Relaxed surfaces of CuZrW4 (P4/nmm)

Miller indices refer to the conventional cell with roughly a = 3.2 Å, c = 19.2 Å. A slab's termination, or an adsorbate's site, needn't be the most stable one. Unless it was free, the lattice is the bulk crystal's, which may come from another functional.

A (001) slab (2 Cu, 8 W and 2 Zr atoms), relaxed in RPBE with the first 6 atoms held:
12
Lattice="3.2283 0 0 0 3.2283 0 0 0 32.5425" pbc="T T F"
Cu 0.807 0.807 6.37
Cu 2.421 2.421 7.428
Zr 0.807 0.807 9.128
W 2.421 2.421 10.944
W 0.807 0.807 12.471
W 2.421 2.421 14.11
W 0.807 0.807 15.656
W 2.421 2.421 17.273
W 0.807 0.807 18.817
W 2.421 2.421 20.458
W 0.807 0.807 22.003
Zr 2.421 2.421 23.748

A (001) slab with H added as an adsorbate (8 Cu, 1 H, 32 W and 8 Zr atoms), relaxed in RPBE with the first 24 atoms held:
49
Lattice="6.4567 0 0 0 6.4567 0 0 0 32.5425" pbc="T T F"
Cu 0.807 0.807 6.37
Cu 4.035 0.807 6.37
Cu 0.807 4.035 6.37
Cu 4.035 4.035 6.37
Cu 2.421 2.421 7.428
Cu 5.65 2.421 7.428
Cu 2.421 5.65 7.428
Cu 5.65 5.65 7.428
Zr 0.807 0.807 9.128
Zr 4.035 0.807 9.128
Zr 0.807 4.035 9.128
Zr 4.035 4.035 9.128
W 2.421 2.421 10.944
W 5.65 2.421 10.944
W 2.421 5.65 10.944
W 5.65 5.65 10.944
W 0.807 0.807 12.471
W 4.035 0.807 12.471
W 0.807 4.035 12.471
W 4.035 4.035 12.471
W 2.421 2.421 14.11
W 5.65 2.421 14.11
W 2.421 5.65 14.11
W 5.65 5.65 14.11
W 0.807 0.807 15.658
W 4.035 0.807 15.658
W 0.808 4.035 15.658
W 4.035 4.035 15.658
W 2.421 2.422 17.276
W 5.65 2.421 17.274
W 2.421 5.649 17.276
W 5.65 5.65 17.274
W 0.807 0.807 18.82
W 4.035 0.807 18.82
W 0.808 4.035 18.819
W 4.034 4.035 18.819
W 2.421 2.424 20.467
W 5.65 2.426 20.455
W 2.421 5.647 20.467
W 5.65 5.645 20.455
W 0.81 0.807 21.995
W 4.033 0.807 21.995
W 0.816 4.035 22.001
W 4.027 4.035 22.001
Zr 5.65 2.434 23.698
Zr 5.65 5.637 23.698
Zr 2.421 2.35 23.826
Zr 2.421 5.721 23.826
H 2.421 0.807 25.226

A (001) slab with H added as an adsorbate (8 Cu, 1 H, 32 W and 8 Zr atoms), relaxed in RPBE with the first 24 atoms held:
49
Lattice="6.4567 0 0 0 6.4567 0 0 0 32.5425" pbc="T T F"
Cu 0.807 0.807 6.37
Cu 4.035 0.807 6.37
Cu 0.807 4.035 6.37
Cu 4.035 4.035 6.37
Cu 2.421 2.421 7.428
Cu 5.65 2.421 7.428
Cu 2.421 5.65 7.428
Cu 5.65 5.65 7.428
Zr 0.807 0.807 9.128
Zr 4.035 0.807 9.128
Zr 0.807 4.035 9.128
Zr 4.035 4.035 9.128
W 2.421 2.421 10.944
W 5.65 2.421 10.944
W 2.421 5.65 10.944
W 5.65 5.65 10.944
W 0.807 0.807 12.471
W 4.035 0.807 12.471
W 0.807 4.035 12.471
W 4.035 4.035 12.471
W 2.421 2.421 14.11
W 5.65 2.421 14.11
W 2.421 5.65 14.11
W 5.65 5.65 14.11
W 0.807 0.807 15.655
W 4.035 0.807 15.654
W 0.807 4.035 15.654
W 4.035 4.035 15.655
W 2.421 2.421 17.272
W 5.65 2.421 17.272
W 2.421 5.65 17.272
W 5.65 5.65 17.272
W 0.807 0.807 18.821
W 4.035 0.807 18.812
W 0.807 4.035 18.812
W 4.035 4.035 18.819
W 2.42 2.42 20.453
W 5.65 2.42 20.453
W 2.42 5.65 20.453
W 5.65 5.65 20.453
W 0.807 0.807 21.999
W 4.035 0.807 21.993
W 0.807 4.035 21.993
W 4.035 4.035 21.998
Zr 2.441 2.441 23.753
Zr 5.63 2.441 23.753
Zr 2.441 5.63 23.753
Zr 5.63 5.63 23.753
H 0.807 0.807 23.947

A (001) slab with H added as an adsorbate (8 Cu, 1 H, 32 W and 8 Zr atoms), relaxed in RPBE with the first 24 atoms held:
49
Lattice="6.4567 0 0 0 6.4567 0 0 0 32.5425" pbc="T T F"
Cu 0.807 0.807 6.37
Cu 4.035 0.807 6.37
Cu 0.807 4.035 6.37
Cu 4.035 4.035 6.37
Cu 2.421 2.421 7.428
Cu 5.65 2.421 7.428
Cu 2.421 5.65 7.428
Cu 5.65 5.65 7.428
Zr 0.807 0.807 9.128
Zr 4.035 0.807 9.128
Zr 0.807 4.035 9.128
Zr 4.035 4.035 9.128
W 2.421 2.421 10.944
W 5.65 2.421 10.944
W 2.421 5.65 10.944
W 5.65 5.65 10.944
W 0.807 0.807 12.471
W 4.035 0.807 12.471
W 0.807 4.035 12.471
W 4.035 4.035 12.471
W 2.421 2.421 14.11
W 5.65 2.421 14.11
W 2.421 5.65 14.11
W 5.65 5.65 14.11
W 0.808 0.808 15.656
W 4.037 0.807 15.658
W 0.807 4.037 15.658
W 4.035 4.035 15.658
W 2.421 2.421 17.272
W 5.65 2.422 17.273
W 5.65 5.65 17.274
W 2.422 5.65 17.273
W 0.806 0.806 18.817
W 4.034 0.808 18.82
W 0.808 4.034 18.82
W 4.037 4.037 18.821
W 2.443 2.443 20.452
W 5.656 2.414 20.455
W 5.632 5.632 20.462
W 2.414 5.656 20.455
W 0.819 0.819 21.948
W 4.044 0.797 22.011
W 0.797 4.044 22.011
W 4.031 4.031 22.003
Zr 2.501 2.501 23.706
Zr 5.768 2.265 23.792
Zr 5.599 5.599 23.793
Zr 2.265 5.768 23.792
H 0.349 0.349 25.063

A (001) slab with N added as an adsorbate (8 Cu, 1 N, 32 W and 8 Zr atoms), relaxed in RPBE with the first 24 atoms held:
49
Lattice="6.4567 0 0 0 6.4567 0 0 0 32.5425" pbc="T T F"
Cu 0.807 0.807 6.37
Cu 4.035 0.807 6.37
Cu 0.807 4.035 6.37
Cu 4.035 4.035 6.37
Cu 2.421 2.421 7.428
Cu 5.65 2.421 7.428
Cu 2.421 5.65 7.428
Cu 5.65 5.65 7.428
Zr 0.807 0.807 9.128
Zr 4.035 0.807 9.128
Zr 0.807 4.035 9.128
Zr 4.035 4.035 9.128
W 2.421 2.421 10.944
W 5.65 2.421 10.944
W 2.421 5.65 10.944
W 5.65 5.65 10.944
W 0.807 0.807 12.471
W 4.035 0.807 12.471
W 0.807 4.035 12.471
W 4.035 4.035 12.471
W 2.421 2.421 14.11
W 5.65 2.421 14.11
W 2.421 5.65 14.11
W 5.65 5.65 14.11
W 0.807 0.807 15.656
W 4.035 0.807 15.66
W 0.807 4.035 15.66
W 4.035 4.035 15.654
W 2.421 2.421 17.274
W 5.649 2.421 17.274
W 2.421 5.649 17.274
W 5.649 5.649 17.274
W 0.807 0.807 18.817
W 4.035 0.807 18.827
W 0.807 4.035 18.827
W 4.035 4.035 18.82
W 2.428 2.428 20.458
W 5.642 2.428 20.458
W 2.428 5.642 20.458
W 5.642 5.642 20.458
W 0.807 0.807 21.924
W 4.035 0.806 22.016
W 0.806 4.035 22.016
W 4.034 4.034 22.001
Zr 2.382 2.382 23.78
Zr 5.688 2.382 23.78
Zr 2.382 5.688 23.78
Zr 5.688 5.688 23.78
N 0.807 0.807 24.177
